Relaxed structures: BaMoF6

The outermost plane of F on both faces of a (11-20) film of BaMoF6 was replaced by H, Cl or Br. The film has 24 atoms in its cell. They relaxed, at the in-plane lattice that an earlier step gave it.

A (11-20) film of BaMoF6, about 11 Å thick (on the ordered crystal's own axes), spin-polarized, relaxed in PBEsol:
24
Lattice="4.9582 -0.0001 0 -1.3959 6.348 0 0 0 23.1834" pbc="T T F"
F 3.695 0.887 6.495
F -0.133 5.461 6.495
Mo 2.479 0 7.66
F 1.589 1.783 7.673
F 1.973 4.565 7.673
Ba -0.698 3.174 8.04
F 3.616 0.688 9.099
F -0.054 5.66 9.099
F 0.508 2.417 10.272
F 3.054 3.931 10.272
Ba 0 0 11.592
F 2.624 1.415 11.592
Mo 1.781 3.174 11.592
F 0.938 4.933 11.592
F 0.508 2.417 12.911
F 3.054 3.931 12.911
F 3.616 0.688 14.085
F -0.054 5.66 14.085
Ba -0.698 3.174 15.143
Mo 2.479 0 15.524
F 1.589 1.783 15.51
F 1.973 4.565 15.51
F 3.695 0.887 16.689
F -0.133 5.461 16.689

A (11-20) film of BaMoF6, about 11 Å thick (on the ordered crystal's own axes), spin-polarized, relaxed in r2SCAN:
24
Lattice="4.9582 -0.0001 0 -1.3959 6.348 0 0 0 23.1834" pbc="T T F"
F 3.717 0.842 6.504
F -0.155 5.506 6.504
Mo 2.479 0 7.694
F 1.616 1.816 7.702
F 1.946 4.532 7.702
Ba -0.698 3.174 7.96
F 3.629 0.684 9.14
F -0.067 5.664 9.14
F 0.496 2.455 10.289
F 3.066 3.893 10.289
Ba 0 0 11.592
F 2.597 1.414 11.592
Mo 1.781 3.174 11.592
F 0.966 4.934 11.592
F 0.496 2.455 12.894
F 3.066 3.893 12.894
F 3.629 0.684 14.044
F -0.067 5.664 14.044
Ba -0.698 3.174 15.223
Mo 2.479 0 15.49
F 1.616 1.816 15.481
F 1.946 4.532 15.481
F 3.717 0.842 16.679
F -0.155 5.506 16.679

A (11-20) film of BaMoF6, about 11 Å thick (on the ordered crystal's own axes), with H for the outermost F, spin-polarized, relaxed in PBEsol:
24
Lattice="4.9582 -0.0001 0 -1.3959 6.348 0 0 0 23.193" pbc="T T F"
H 3.594 0.667 6.503
H -0.032 5.681 6.503
F 1.601 1.722 7.578
F 1.961 4.626 7.578
Mo 2.479 0 7.673
Ba -0.698 3.174 8.057
F 3.674 0.799 9.154
F -0.111 5.549 9.154
F 0.563 2.467 10.214
F 2.999 3.881 10.214
Ba 0 0 11.596
F 2.569 1.402 11.596
Mo 1.781 3.174 11.596
F 0.994 4.946 11.596
F 0.563 2.467 12.979
F 2.999 3.881 12.979
F 3.674 0.799 14.039
F -0.111 5.549 14.039
Ba -0.698 3.174 15.136
Mo 2.479 0 15.52
F 1.601 1.722 15.615
F 1.961 4.626 15.615
H 3.594 0.667 16.69
H -0.032 5.681 16.69

A (11-20) film of BaMoF6, about 11 Å thick (on the ordered crystal's own axes), with H for the outermost F, spin-polarized, relaxed in r2SCAN:
24
Lattice="4.9582 -0.0001 0 -1.3959 6.348 0 0 0 23.193" pbc="T T F"
H 3.611 0.644 6.502
H -0.048 5.703 6.502
F 1.631 1.76 7.597
F 1.931 4.588 7.597
Mo 2.479 0 7.661
Ba -0.698 3.174 8.006
F 3.677 0.785 9.166
F -0.115 5.563 9.166
F 0.558 2.484 10.222
F 3.004 3.864 10.222
Ba 0 0 11.596
F 2.564 1.413 11.596
Mo 1.781 3.174 11.596
F 0.999 4.935 11.596
F 0.558 2.484 12.971
F 3.004 3.864 12.971
F 3.677 0.785 14.027
F -0.115 5.563 14.027
Ba -0.698 3.174 15.187
Mo 2.479 0 15.532
F 1.631 1.76 15.596
F 1.931 4.588 15.596
H 3.611 0.644 16.691
H -0.048 5.703 16.691

A (11-20) film of BaMoF6, about 11 Å thick (on the ordered crystal's own axes), with Cl for the outermost F, spin-polarized, relaxed in PBEsol:
24
Lattice="4.9582 -0.0001 0 -1.3959 6.348 0 0 0 23.193" pbc="T T F"
Cl 3.724 1.049 5.864
Cl -0.162 5.299 5.864
Mo 2.479 0 7.518
F 1.516 1.668 7.733
F 2.046 4.68 7.733
Ba -0.698 3.174 8.102
F 3.652 0.706 8.971
F -0.09 5.642 8.971
F 0.518 2.384 10.295
F 3.044 3.963 10.295
Ba 0 0 11.596
F 2.674 1.437 11.596
Mo 1.781 3.174 11.596
F 0.888 4.911 11.596
F 0.518 2.384 12.898
F 3.044 3.963 12.898
F 3.652 0.706 14.222
F -0.09 5.642 14.222
Ba -0.698 3.174 15.091
F 1.516 1.668 15.46
F 2.046 4.68 15.46
Mo 2.479 0 15.675
Cl 3.724 1.049 17.329
Cl -0.162 5.299 17.329

A (11-20) film of BaMoF6, about 11 Å thick (on the ordered crystal's own axes), with Cl for the outermost F, spin-polarized, relaxed in r2SCAN:
24
Lattice="4.9582 -0.0001 0 -1.3959 6.348 0 0 0 23.193" pbc="T T F"
Cl 3.703 1.072 5.834
Cl -0.141 5.276 5.834
Mo 2.479 0 7.526
F 1.571 1.704 7.806
F 1.991 4.644 7.806
Ba -0.698 3.174 8.059
F 3.675 0.681 8.995
F -0.113 5.667 8.995
F 0.5 2.421 10.316
F 3.063 3.927 10.316
Ba 0 0 11.596
F 2.636 1.433 11.596
Mo 1.781 3.174 11.596
F 0.926 4.915 11.596
F 0.5 2.421 12.877
F 3.063 3.927 12.877
F 3.675 0.681 14.198
F -0.113 5.667 14.198
Ba -0.698 3.174 15.134
F 1.571 1.704 15.387
F 1.991 4.644 15.387
Mo 2.479 0 15.667
Cl 3.703 1.072 17.359
Cl -0.141 5.276 17.359

A (11-20) film of BaMoF6, about 11 Å thick (on the ordered crystal's own axes), with Br for the outermost F, spin-polarized, relaxed in PBEsol:
24
Lattice="4.9582 -0.0001 0 -1.3959 6.348 0 0 0 23.193" pbc="T T F"
Br 3.726 1.159 5.629
Br -0.163 5.189 5.629
Mo 2.479 0 7.42
F 1.48 1.642 7.671
F 2.082 4.706 7.671
Ba -0.698 3.174 8.127
F 3.637 0.715 8.885
F -0.075 5.633 8.885
F 0.527 2.355 10.297
F 3.036 3.992 10.297
Ba 0 0 11.596
F 2.701 1.444 11.596
Mo 1.781 3.174 11.596
F 0.861 4.904 11.596
F 0.527 2.355 12.896
F 3.036 3.992 12.896
F 3.637 0.715 14.308
F -0.075 5.633 14.308
Ba -0.698 3.174 15.066
F 1.48 1.642 15.522
F 2.082 4.706 15.522
Mo 2.479 0 15.773
Br 3.726 1.159 17.564
Br -0.163 5.189 17.564

A (11-20) film of BaMoF6, about 11 Å thick (on the ordered crystal's own axes), with Br for the outermost F, spin-polarized, relaxed in r2SCAN:
24
Lattice="4.9582 -0.0001 0 -1.3959 6.348 0 0 0 23.193" pbc="T T F"
Br 3.696 1.194 5.598
Br -0.133 5.154 5.598
Mo 2.479 0 7.428
F 1.545 1.68 7.75
F 2.017 4.668 7.75
Ba -0.698 3.174 8.088
F 3.666 0.683 8.908
F -0.104 5.665 8.908
F 0.509 2.391 10.314
F 3.053 3.957 10.314
Ba 0 0 11.596
F 2.665 1.441 11.596
Mo 1.781 3.174 11.596
F 0.897 4.907 11.596
F 0.509 2.391 12.879
F 3.053 3.957 12.879
F 3.666 0.683 14.285
F -0.104 5.665 14.285
Ba -0.698 3.174 15.105
F 1.545 1.68 15.443
F 2.017 4.668 15.443
Mo 2.479 0 15.765
Br 3.696 1.194 17.595
Br -0.133 5.154 17.595
